Relaxed structures: amorphous SiO2/HfO2 with an oxide layer of 75% Nb and 25% V

Each slab has the added oxide between SiO2 below and HfO2 above. Learned potentials melted, quenched and relaxed it. DFT then relaxed only its middle, for up to 12 steps.

A slab (Hf24Nb6O116Si24V2), relaxed in r2SCAN:
172
Lattice="10.5 0 0 0 10.5 0 0 0 30" pbc="T T F"
O 3.003 5.303 5.269
O 2.218 7.992 5.303
O 0.328 6.162 5.502
O 0.389 10.054 5.54
O 3.007 0.001 5.832
O 3.948 2.685 5.823
Si 1.937 6.441 5.807
O 8.006 0.011 5.96
O 5.602 4.932 6.049
O 9.13 8.247 6.028
Si 4.059 4.326 6.115
Si 1.809 9.397 6.065
O 8.254 5.712 6.267
Si 9.46 9.825 6.323
Si 9.542 6.713 6.38
Si 3.913 1.186 6.542
O 5.473 0.71 6.698
Si 6.841 5.403 7.047
Si 6.946 0.243 7.204
O 2.064 6.485 7.433
O 3.537 4.511 7.596
O 1.465 8.93 7.628
O 9.767 10.467 7.813
O 6.519 6.773 7.87
O 10.076 6.903 7.907
O 3.166 1.264 7.987
O 7.048 4.171 8.102
O 6.835 9.361 8.074
O 7.665 1.368 8.155
Si 1.074 7.456 8.268
Si 9.141 1.09 8.83
Si 6.793 7.977 8.929
O 10.055 2.446 9.065
Si 3.463 4.155 9.129
Si 3.017 0.547 9.422
O 2.07 3.391 9.406
O 4.85 3.375 9.357
O 3.586 9.525 9.448
Si 6.382 3.813 9.544
O 1.175 7.269 9.861
O 8.092 7.749 9.883
Si 0.566 3.312 10.029
O 3.554 5.5 10.014
O 5.613 8.068 10.018
O 8.949 0.363 10.245
O 1.567 0.515 10.171
O 0.051 4.834 10.265
O 3.975 1.383 10.41
O 6.391 5.185 10.423
O 7.048 2.679 10.5
Si 4.386 8.838 10.685
Si 0.569 6.212 10.975
O 0.735 2.592 11.474
Si 3.385 6.147 11.466
O 3.539 7.729 11.467
Si 8.378 7.654 11.494
Si 1.263 1.07 11.701
O 9.826 6.943 11.696
Si 8.947 0.17 11.843
O 4.765 9.919 11.836
Si 4.202 0.943 11.939
O 1.861 5.856 11.941
Si 6.351 5.397 12.023
Si 6.852 2.447 12.123
O 8.403 9.159 12.13
O 7.232 6.736 12.248
O 0.002 0.285 12.359
O 4.669 5.572 12.433
O 8.002 1.347 12.487
O 5.366 1.885 12.531
O 2.671 1.017 12.569
O 6.862 4.001 12.712
O 10.469 4.839 13.73
O 1.883 8.823 13.741
O 3.355 3.671 14.231
Nb 4.216 5.25 14.697
O 6.042 5.908 14.661
O 8.371 7.517 14.786
O 6.896 2.1 14.946
O 3.065 6.644 14.918
V 2.418 8.387 15.162
O 9.585 2.926 15.357
Nb 10.294 4.867 15.412
O 9.622 10.2 15.404
O 0.25 6.815 15.62
O 3.749 9.339 15.579
O 6.144 10.223 15.927
Hf 2.983 2.709 16.019
Nb 7.155 6.734 15.963
Nb 9.784 8.38 15.984
O 1.357 1.512 16.151
V 6.414 1.365 16.265
Nb 9.967 1.427 16.282
O 1.416 4.281 16.337
O 8.375 5.232 16.326
O 1.218 9.074 16.328
O 4.634 1.727 16.39
O 4.415 4.502 16.392
O 5.683 7.62 16.883
O 8.089 8.287 16.998
O 8.162 1.084 17.175
Hf 4.805 9.36 17.372
O 6.531 2.974 17.975
O 10.05 3.005 17.973
O 3.025 8.124 17.979
O 3.028 3.046 18.082
O 10.183 8.379 18.085
O 3.194 0.165 18.2
O 10.28 0.372 18.163
O 6.6 5.576 18.19
O 10.095 5.527 18.265
Hf 4.868 4.3 18.431
Hf 8.305 4.291 18.417
O 3.076 5.567 18.384
Hf 1.505 9.522 18.419
Hf 8.377 9.803 18.395
Hf 1.321 4.323 18.498
O 6.379 10.349 18.459
Nb 3.161 7.032 19.579
O 4.865 8.075 19.568
Hf 3.147 1.587 19.682
Hf 6.48 1.596 19.672
Hf 10.096 1.776 19.707
Hf 6.545 6.963 19.724
Hf 10.069 6.968 19.661
O 8.187 8.135 19.692
O 1.306 2.878 19.908
O 4.834 2.895 19.854
O 8.304 2.87 19.858
O 1.463 8.084 19.897
O 1.369 0.335 20.12
O 8.396 0.373 20.129
O 1.305 5.642 20.135
O 4.843 5.62 20.125
O 8.339 5.601 20.101
O 4.796 0.484 20.269
O 3.083 1.537 21.806
O 6.58 1.538 21.803
O 10.082 1.539 21.803
O 3.084 6.785 21.79
O 6.587 6.788 21.789
O 10.09 6.785 21.787
O 3.087 4.255 21.989
O 6.585 4.258 21.982
O 10.085 4.258 21.987
O 3.085 9.51 21.994
O 6.584 9.512 21.997
O 10.087 9.511 21.991
Hf 1.335 0.126 22.285
Hf 4.834 0.127 22.29
Hf 8.336 0.127 22.287
Hf 1.337 5.372 22.27
Hf 4.836 5.374 22.268
Hf 8.336 5.376 22.268
Hf 3.086 2.79 23.388
Hf 6.585 2.793 23.383
Hf 10.084 2.791 23.385
Hf 3.085 8.034 23.378
Hf 6.586 8.036 23.379
Hf 10.087 8.034 23.375
O 1.335 6.737 23.745
O 4.839 6.742 23.741
O 8.338 6.743 23.741
O 1.331 1.492 23.76
O 4.837 1.495 23.763
O 8.333 1.497 23.759
O 1.335 3.935 23.803
O 4.837 3.939 23.803
O 8.332 3.941 23.802
O 1.335 9.179 23.807
O 4.832 9.182 23.812
O 8.338 9.183 23.807

A slab (Hf24Nb6O116Si24V2), relaxed in r2SCAN:
172
Lattice="10.5 0 0 0 10.5 0 0 0 30" pbc="T T F"
O 5.545 3.432 5.427
O 0.218 3.483 5.422
O 7.656 1.917 5.495
O 2.867 2.865 5.46
O 0.972 0.906 5.558
O 0.403 8.743 5.615
O 8.999 10.304 5.615
O 10.279 6.094 5.732
O 8.203 4.44 5.831
Si 1.363 2.436 5.949
Si 7.058 3.302 6.043
O 2.228 7.192 6.145
Si 0.024 10.211 6.137
Si 9.795 4.607 6.182
Si 4.264 2.882 6.306
Si 7.805 0.562 6.36
Si 0.621 7.326 6.355
O 6.435 10.212 6.356
O 4.045 9.175 6.605
O 4.459 1.349 6.835
Si 5.028 10.358 7.138
Si 3.308 7.849 7.154
O 4.31 6.599 7.444
O 1.403 2.57 7.57
O 6.815 3.069 7.614
O 4.238 3.925 7.563
O 10.083 4.404 7.794
O 0.079 10.281 7.774
O 8.265 0.832 7.905
O 0.199 7.421 7.94
O 2.075 5.135 7.975
Si 3.682 5.298 8.197
Si 1.043 3.939 8.37
O 2.537 8.238 8.542
O 5.268 10.115 8.717
Si 9.358 0.05 8.826
O 8.638 9.113 9.022
Si 6.914 3.228 9.237
Si 1.096 7.993 9.169
O 6.142 4.624 9.527
O 7.235 6.908 9.533
O 3.7 5.709 9.772
O 6.035 2.054 9.899
O 1.225 3.511 9.923
O 0.769 9.334 9.989
O 8.326 3.322 10.116
Si 7.892 8.256 10.135
O 9.702 0.769 10.222
Si 5.176 9.554 10.249
O 1.049 6.926 10.373
Si 6.597 5.796 10.527
O 4.137 8.328 10.499
O 3.629 2.733 10.808
O 6.677 9.139 10.752
Si 4.001 6.777 10.949
Si 0.47 0.051 10.975
O 1.691 1.068 10.965
Si 2.026 2.651 11.037
O 4.615 0.269 11.142
Si 4.961 1.841 11.085
O 10.015 5.171 11.128
O 9.051 7.734 11.146
Si 8.762 4.207 11.447
Si 10.312 6.72 11.4
O 5.471 6.41 11.464
O 7.552 5.236 11.675
O 3.08 6.496 12.255
O 0.123 9.975 12.435
O 5.611 2.224 12.52
O 1.559 3.088 12.533
O 9.052 3.651 12.934
O 0.201 7.153 12.927
O 3.898 4.147 13.417
Si 3.505 5.712 13.611
V 10.26 8.728 13.627
O 8.729 8.756 13.959
O 3.459 1.553 14.138
V 1.885 2.281 14.111
Nb 5.012 2.782 14.235
O 6.611 3.947 14.22
O 4.824 6.376 14.308
O 0.829 1.144 14.38
O 2.231 5.743 14.61
O 8.555 2.022 14.764
Nb 8.439 3.977 14.761
O 0.657 8.904 15.174
O 5.846 1.447 15.438
O 10.142 4.828 15.413
O 1.92 3.258 15.619
O 7.62 5.684 15.6
Nb 5.745 5.615 15.782
O 4.796 4.004 15.98
Nb 1.328 4.969 16.101
Nb 7.537 1.458 16.238
O 8.142 3.319 16.709
O 8.344 10.397 16.695
O 1.928 6.782 16.924
Nb 0.631 8.231 16.92
O 5.021 6.758 17.033
O 9.693 7.178 17.074
O 1.645 4.474 17.975
O 2.157 8.864 18.209
O 7.179 1.599 18.299
O 7.091 5.167 18.419
Hf 3.537 7.114 18.45
O 10.263 9.239 18.389
O 1.987 1.567 18.516
O 4.487 1.651 18.514
O 9.676 1.703 18.609
O 9.658 5.052 18.607
O 7.572 8.57 18.624
O 4.632 8.872 18.578
O 4.135 5.103 18.731
Hf 3.182 3.286 18.832
Hf 8.431 3.409 18.785
Hf 8.387 6.71 18.779
Hf 8.517 10.414 18.79
Hf 3.283 10.49 18.937
O 1.774 6.84 19.767
Hf 0.597 1.647 20.027
Hf 5.876 1.655 20.018
Hf 0.64 5.104 19.954
Hf 5.758 5.147 20.007
Hf 6.024 8.633 20.052
Hf 0.753 8.669 20.082
O 6.995 3.382 20.212
O 7.042 10.454 20.24
O 1.809 3.435 20.296
O 7.005 6.811 20.322
O 4.509 7.002 20.375
O 9.767 7.004 20.364
O 1.853 10.353 20.37
O 4.491 3.332 20.485
O 9.775 3.397 20.491
O 9.783 10.379 20.506
O 4.522 10.484 20.531
O 0.409 1.666 22.14
O 5.659 1.665 22.138
O 0.411 5.167 22.141
O 5.661 5.168 22.14
O 0.41 8.666 22.139
O 5.661 8.666 22.14
O 3.132 1.664 22.334
O 8.382 1.664 22.333
O 3.131 5.162 22.335
O 8.383 5.163 22.335
O 3.133 8.662 22.335
O 8.382 8.663 22.335
Hf 4.246 3.413 22.623
Hf 9.497 3.413 22.623
Hf 4.247 6.913 22.624
Hf 9.496 6.914 22.623
Hf 4.245 10.413 22.622
Hf 9.496 10.413 22.622
Hf 1.66 1.662 23.723
Hf 6.909 1.662 23.723
Hf 1.66 5.162 23.726
Hf 6.911 5.162 23.725
Hf 1.661 8.66 23.725
Hf 6.91 8.661 23.723
O 0.364 3.416 24.097
O 2.806 3.412 24.149
O 5.615 3.416 24.095
O 8.056 3.412 24.148
O 0.364 6.917 24.099
O 2.805 6.909 24.148
O 5.613 6.916 24.099
O 8.055 6.911 24.147
O 0.364 10.415 24.096
O 2.806 10.411 24.145
O 5.614 10.417 24.096
O 8.056 10.411 24.146

A slab (Hf24Nb6O116Si24V2), relaxed in r2SCAN:
172
Lattice="10.5 0 0 0 10.5 0 0 0 30" pbc="T T F"
O 1.528 5.65 5.331
O 10.086 7.745 5.43
O 2.357 2.89 5.532
O 7.409 8.107 5.519
O 4.692 8.739 5.472
O 2.846 0.21 5.58
O 0.362 1.265 5.606
O 3.949 4.829 5.956
Si 0.961 7.053 6.012
O 2.122 8.178 5.951
O 8.904 10.155 6
Si 1.901 1.433 6.094
Si 2.369 4.428 6.086
O 8.444 2.309 6.232
O 6.804 4.389 6.245
Si 8.849 8.543 6.152
Si 3.306 9.261 6.178
Si 5.981 8.136 6.282
Si 9.491 1.085 6.452
Si 5.364 5.053 6.726
O 5.612 6.641 6.765
Si 8.04 3.655 7.055
O 9.398 4.539 7.307
O 1.598 4.3 7.541
O 0.579 6.617 7.53
O 6.166 9.104 7.59
O 1.927 1.31 7.727
O 8.875 8.168 7.726
O 3.611 9.394 7.778
O 9.86 1.13 8.039
Si 0.256 5.11 8.045
O 5.057 4.369 8.156
O 7.438 3.297 8.532
Si 4.966 9.235 8.669
Si 0.757 1.27 8.843
Si 6.077 3.784 9.259
Si 8.92 8.184 9.317
O 4.971 7.848 9.521
O 0.048 5.14 9.641
O 0.87 2.569 9.791
O 5.131 10.407 9.773
O 0.807 0.064 9.924
O 10.435 8 9.863
O 8.309 9.568 9.911
O 8.011 7.014 9.999
O 5.358 2.61 10.09
O 6.323 4.974 10.312
O 2.571 7.952 10.328
Si 4.07 7.729 10.861
Si 1.103 7.911 10.974
O 3.011 3.115 11.207
Si 1.455 2.745 11.302
Si 0.056 5.276 11.267
Si 5.242 10.351 11.408
Si 0.492 0.084 11.537
Si 4.532 2.693 11.488
O 4.269 6.27 11.528
Si 8.213 9.739 11.528
Si 8.04 6.785 11.626
Si 5.592 5.344 11.71
O 1.007 6.495 11.726
O 9.103 5.603 11.877
O 4.506 8.963 11.857
O 6.781 10.356 11.91
O 9.42 0.233 11.951
O 0.594 3.928 11.952
O 0.979 9.133 12.029
O 4.591 1.183 12.08
O 1.256 1.369 12.144
O 8.408 8.266 12.22
O 5.2 3.905 12.38
O 6.694 6.306 12.401
O 3.053 3.522 14.319
O 2.084 9.519 14.585
O 7.756 0.571 15.017
O 8.603 3.521 14.998
O 4.932 10.174 14.967
O 5.091 5.319 15.318
O 5.507 2.276 15.595
V 6.136 0.673 15.729
Nb 4.053 3.626 15.685
O 8.39 6.198 15.799
Nb 3.298 9.447 15.767
Nb 9.047 1.719 15.931
O 0.452 2.424 15.869
V 8.25 4.534 16.331
O 3.637 7.63 16.292
Nb 4.883 6.341 16.841
O 3.042 2.398 16.868
O 6.364 7.63 16.9
O 7.963 2.396 17.108
O 10.063 0.582 17.171
O 3.438 4.941 17.17
O 9.601 8.477 17.229
O 2.574 10.415 17.229
O 6.23 0.093 17.267
Nb 1.381 1.776 17.33
O 9.606 4.512 17.306
O 6.706 4.871 17.319
Nb 8.196 7.35 17.358
O 1.16 3.255 18.685
O 4.805 6.114 18.915
O 7.853 8.678 18.929
Hf 9.839 9.817 18.924
O 8.402 6.231 18.956
O 4.609 8.781 19.049
O 1.137 0.743 19.096
O 4.722 3.561 19.136
O 1.212 8.751 19.051
O 8.182 0.626 19.235
O 4.58 0.773 19.224
O 1.196 5.861 19.18
O 8.202 3.632 19.342
Hf 2.962 4.681 19.261
Hf 6.427 4.581 19.44
Hf 9.983 4.664 19.391
Hf 2.915 9.905 19.427
Hf 6.301 10.05 19.402
Hf 1.123 7.369 20.56
Hf 4.661 7.387 20.599
O 9.826 8.492 20.608
Hf 1.133 2.005 20.691
Hf 8.225 2.045 20.661
Hf 4.637 2.138 20.655
O 2.814 3.22 20.703
Hf 8.116 7.43 20.676
O 10.069 3.258 20.838
O 6.408 3.168 20.927
O 2.9 8.437 20.889
O 6.37 8.526 20.905
O 3.083 5.899 20.953
O 6.467 5.951 20.986
O 2.846 0.659 21.098
O 6.399 0.704 21.089
O 9.957 0.713 21.096
O 9.864 5.966 21.055
O 1.169 1.834 22.742
O 4.67 1.832 22.744
O 8.172 1.835 22.743
O 1.172 7.082 22.741
O 4.671 7.083 22.739
O 8.17 7.085 22.741
O 1.174 4.556 22.938
O 4.673 4.556 22.939
O 8.172 4.557 22.937
O 1.177 9.807 22.939
O 4.673 9.806 22.939
O 8.172 9.808 22.938
Hf 2.925 0.421 23.229
Hf 6.423 0.421 23.228
Hf 9.924 0.421 23.226
Hf 2.923 5.671 23.226
Hf 6.423 5.671 23.225
Hf 9.923 5.671 23.224
Hf 1.173 3.084 24.327
Hf 4.673 3.086 24.328
Hf 8.173 3.086 24.326
Hf 1.174 8.334 24.326
Hf 4.672 8.333 24.326
Hf 8.172 8.335 24.326
O 2.921 1.793 24.698
O 6.423 1.793 24.698
O 9.923 1.789 24.699
O 9.923 4.23 24.749
O 2.925 7.042 24.695
O 6.421 7.041 24.696
O 9.921 7.039 24.696
O 9.923 9.479 24.749
O 2.923 4.234 24.756
O 6.423 4.233 24.753
O 2.923 9.483 24.758
O 6.423 9.482 24.754

A slab (Hf24Nb6O116Si24V2), relaxed in r2SCAN:
172
Lattice="10.5 0 0 0 10.5 0 0 0 30" pbc="T T F"
O 2.196 9.582 5.288
O 3.457 1.497 5.428
O 4.907 9.695 5.447
O 2.229 6.995 5.574
O 3.56 4.339 5.671
O 10.252 8.343 5.804
Si 3.481 10.419 5.859
Si 1.383 8.343 6.007
O 7.583 8.795 6.059
Si 2.72 5.62 6.337
Si 3.714 2.834 6.358
Si 6.082 9.27 6.524
O 9.355 0.16 6.644
O 10.402 2.577 6.568
O 1.267 4.969 6.658
Si 9.071 9.065 6.715
O 5.261 2.635 6.878
O 6.335 0.138 7.339
Si 0.986 3.529 7.332
Si 9.438 1.567 7.424
O 5.471 8.047 7.387
O 2.467 2.821 7.455
O 3.37 10.364 7.499
O 7.912 2.169 7.577
O 3.667 6.087 7.584
O 1.453 8.596 7.613
Si 6.341 1.71 7.694
O 9.073 8.654 8.303
Si 4.519 7.212 8.396
Si 2.511 9.425 8.517
O 0.241 3.894 8.706
O 10.253 1.353 8.818
O 9.43 6.233 9.044
O 3.45 8.221 9.107
O 6.021 1.714 9.278
Si 8.974 7.685 9.547
O 5.365 6.54 9.594
O 1.85 10.411 9.587
Si 10.38 5.101 9.729
Si 0.695 0.935 10.098
O 1.099 6.017 10.4
O 7.598 7.617 10.371
O 10.179 8.275 10.417
O 1.35 2.291 10.741
Si 6.595 1.627 10.78
O 8.077 2.259 10.879
O 9.637 4.335 10.92
Si 6.1 7.228 10.868
O 3.322 4.016 11.326
Si 0.624 7.314 11.294
O 5.337 8.574 11.319
O 0.088 0.208 11.419
O 6.711 0.178 11.471
O 5.532 2.474 11.612
Si 8.65 3.439 11.809
Si 2.099 3.089 11.912
O 1.576 8.441 11.999
O 6.031 6.362 12.21
Si 4.386 3.261 12.34
O 7.459 4.357 12.309
O 10.094 6.696 12.382
Si 5.854 9.662 12.388
Si 0.718 9.757 12.588
O 3.185 2.229 12.864
O 1.237 3.941 12.966
O 9.435 2.904 13.124
O 4.569 10.392 13.055
Si 6.385 5.135 13.195
O 5.02 4.267 13.417
O 1.694 0.159 13.538
O 10.033 9.11 13.488
O 6.722 9.006 13.625
Si 10.465 3.818 13.96
O 6.94 2.09 14.21
Nb 9.903 7.297 14.174
O 9.983 5.287 14.419
Nb 3.359 0.22 14.477
O 6.954 5.543 14.622
O 3.219 8.795 14.749
O 1.014 7.404 15.006
O 4.322 1.72 15.154
O 8.408 7.673 15.307
O 0.333 3.15 15.424
V 6.803 9.069 15.443
Nb 6.204 1.398 15.597
O 3.982 6.339 15.615
O 5.316 9.936 15.568
V 2.7 7.46 15.684
O 7.703 10.388 15.884
Hf 7.485 6.066 16.431
O 2.511 0.388 16.456
O 1.887 5.543 16.55
Nb 0.463 4.457 16.823
O 9.323 5.262 16.866
O 6.483 7.912 16.866
O 6.365 2.539 17.028
Hf 3.973 4.854 17.129
O 2.607 3.139 17.215
O 5.9 5.294 17.218
O 2.522 8.093 17.194
Nb 2.592 1.435 17.936
O 4.453 1.022 18.481
O 0.661 1.247 18.628
O 3.663 6.081 18.623
O 0.388 3.874 18.654
O 8.014 6.516 18.744
O 4.525 3.726 18.849
O 7.907 1.211 18.87
O 0.631 6.497 18.934
O 7.857 3.708 19.009
Hf 6.202 7.815 19
O 4.346 8.707 19.025
O 0.622 8.921 19.016
O 7.983 8.932 18.968
Hf 6.118 2.458 19.059
Hf 2.432 7.695 19.229
Hf 9.504 2.39 19.311
Nb 9.565 7.644 19.45
O 2.6 0.882 20.041
O 5.933 6.245 20.238
Hf 4.334 10.309 20.293
Hf 0.86 5.023 20.442
Hf 4.171 4.981 20.389
Hf 7.694 5.106 20.386
Hf 0.837 10.412 20.357
Hf 7.797 10.383 20.405
O 6.008 0.993 20.537
O 9.607 0.99 20.743
O 2.485 6.315 20.738
O 2.47 3.798 20.841
O 9.475 6.321 20.793
O 2.514 9.032 20.848
O 6.158 8.977 20.779
O 9.615 3.738 20.886
O 6.058 3.768 20.878
O 9.524 8.948 20.904
O 0.793 4.913 22.529
O 4.292 4.912 22.53
O 7.794 4.914 22.529
O 0.793 10.161 22.511
O 4.289 10.16 22.511
O 7.792 10.161 22.513
O 0.794 2.39 22.72
O 4.297 2.387 22.719
O 7.796 2.39 22.721
O 0.793 7.635 22.712
O 4.294 7.635 22.714
O 7.794 7.635 22.712
Hf 2.546 3.504 23.015
Hf 6.045 3.504 23.016
Hf 9.545 3.506 23.015
Hf 2.544 8.752 22.995
Hf 6.044 8.752 22.995
Hf 9.544 8.751 22.996
Hf 0.795 0.915 24.099
Hf 4.295 0.913 24.098
Hf 7.796 0.915 24.1
Hf 0.794 6.171 24.108
Hf 4.293 6.172 24.109
Hf 7.793 6.172 24.11
O 2.545 2.065 24.535
O 6.047 2.064 24.538
O 9.545 2.064 24.537
O 2.542 4.88 24.484
O 6.044 4.88 24.484
O 9.543 4.88 24.485
O 2.543 7.321 24.529
O 6.044 7.322 24.531
O 9.543 7.321 24.53
O 2.545 10.127 24.464
O 6.043 10.126 24.462
O 9.547 10.124 24.463

A slab (Hf24Nb6O116Si24V2), relaxed in r2SCAN:
172
Lattice="10.5 0 0 0 10.5 0 0 0 30" pbc="T T F"
O 2.8 1.732 5.243
O 3.78 4.45 5.336
O 2.109 9.531 5.476
O 5.702 6.305 5.591
O 2.849 6.98 5.668
Si 3.501 2.99 6.025
Si 4.111 5.93 5.987
O 8.087 7.658 6.062
Si 2.239 0.499 6.174
Si 1.842 8.138 6.317
O 0.204 7.961 6.374
O 4.866 2.257 6.516
O 8.111 5.045 6.464
Si 7.133 6.383 6.463
O 0.777 1.049 6.601
O 9.102 10.183 6.579
Si 9.228 8.556 6.831
O 8.94 2.442 6.889
Si 9.775 1.052 7.188
O 2.535 3.349 7.29
O 3.264 0.193 7.455
Si 8.142 3.76 7.489
O 4.159 5.885 7.611
O 6.579 3.515 7.767
O 2.259 8.384 7.886
Si 5.511 2.351 7.99
O 6.653 6.576 8.006
O 4.837 8.443 8.02
Si 3.508 9.333 8.349
O 8.918 8.432 8.422
Si 5.133 6.892 8.454
O 6.283 1.079 8.636
O 9.939 0.973 8.808
Si 2.794 3.078 8.859
O 8.663 4.085 9
O 4.367 2.756 9.059
O 1.82 1.887 9.377
O 2.378 4.25 9.938
Si 8.335 8.661 9.903
O 3.79 9.753 9.855
Si 0.554 1.069 9.975
O 4.967 6.512 10.009
O 7.714 10.13 10.128
Si 6.853 0.978 10.153
O 7.264 7.53 10.312
O 1.16 10.137 10.434
Si 8.118 3.844 10.511
O 7.643 2.307 10.606
O 6.896 4.86 10.776
Si 6.311 6.357 10.931
O 9.482 8.516 11.046
O 5.56 0.885 11.11
O 10.361 1.701 11.303
Si 4.479 10.21 11.25
O 9.294 4.135 11.636
Nb 2.032 4.368 11.826
Si 1.796 9.89 11.917
O 5.191 8.986 11.957
O 3.207 0.167 12.102
O 1.934 8.284 12.148
O 0.677 5.859 12.385
O 8.605 6.454 12.429
O 3.489 4.872 12.494
O 5.998 6.677 12.476
Si 8.953 8.04 12.508
O 1.476 2.867 12.838
Si 9.575 5.244 12.787
Si 0.34 1.633 12.9
O 0.909 0.122 13.032
Si 6.097 8.204 13.023
O 7.625 8.799 12.954
Si 1.103 7.374 13.19
O 10.204 8.092 13.504
O 9.864 1.783 14.143
O 9.65 4.869 14.316
O 1.835 6.933 14.483
O 5.629 8.348 14.514
O 6.376 3.744 15.669
O 3.473 8.896 15.705
O 3.351 5.365 15.819
O 10.181 9.693 15.852
V 9.782 1.541 16.025
Nb 2.837 7.266 16.12
O 9.19 3.087 16.327
Nb 9.737 5.113 16.291
O 9.712 6.924 16.336
Nb 5.534 8.806 16.375
O 3.837 2.458 16.595
O 7.388 8.594 16.605
O 0.977 4.525 16.706
O 0.72 1.528 16.836
O 8.564 0.66 16.995
Nb 2.962 4 17.033
O 5.218 10.464 17.015
V 6.519 4.108 17.195
O 7.94 5.245 17.214
O 4.661 7.28 17.205
Nb 9.287 8.995 17.197
O 1.695 7.398 17.518
O 4.818 4.596 17.698
O 6.614 2.599 18.144
Hf 4.463 1.369 18.398
O 0.019 10.011 18.589
O 2.599 2.63 18.674
O 2.719 5.123 18.808
O 9.737 7.604 18.779
O 8.124 9.554 18.893
O 2.99 0.093 18.971
Hf 7.981 1.143 18.985
Hf 1.107 1.201 19.105
O 9.812 2.165 19.07
O 9.931 5.141 19.053
Hf 4.704 6.23 19.091
O 6.53 5.109 19.225
Hf 1.09 6.512 19.314
O 6.077 0.504 19.402
O 6.181 7.597 19.407
Hf 8.117 6.421 19.496
O 3.263 7.472 19.733
O 4.602 2.623 20.188
Hf 9.781 9.129 20.395
O 7.95 2.64 20.541
Hf 9.834 3.67 20.494
Hf 2.796 3.784 20.47
Hf 2.789 9.215 20.522
Hf 6.559 9.288 20.474
Hf 6.279 3.673 20.579
O 0.979 7.967 20.639
O 1.143 2.626 20.707
O 4.556 5.14 20.921
O 1.216 5.176 20.948
O 8.225 7.85 20.891
O 1.082 10.488 20.891
O 8.24 0.051 21.003
O 8.239 5.123 21.03
O 4.628 9.828 21.047
O 2.888 3.971 22.626
O 6.388 3.97 22.628
O 9.887 3.972 22.629
O 2.888 9.22 22.627
O 6.387 9.22 22.627
O 9.887 9.222 22.626
O 2.888 1.247 22.822
O 6.388 1.248 22.824
O 9.888 1.248 22.823
O 2.888 6.498 22.824
O 6.389 6.497 22.823
O 9.889 6.5 22.82
Hf 1.137 0.135 23.108
Hf 4.638 0.135 23.111
Hf 8.137 0.136 23.111
Hf 1.137 5.385 23.111
Hf 4.638 5.385 23.111
Hf 8.139 5.385 23.111
Hf 2.888 2.721 24.21
Hf 6.388 2.722 24.212
Hf 9.888 2.721 24.212
Hf 2.888 7.971 24.211
Hf 6.39 7.97 24.211
Hf 9.889 7.97 24.209
O 1.137 1.575 24.634
O 4.638 1.575 24.635
O 8.139 1.576 24.636
O 1.141 4.016 24.584
O 4.634 4.016 24.584
O 8.135 4.017 24.586
O 1.137 6.825 24.636
O 4.639 6.825 24.636
O 8.141 6.824 24.636
O 1.136 9.266 24.582
O 4.638 9.265 24.584
O 8.137 9.265 24.584
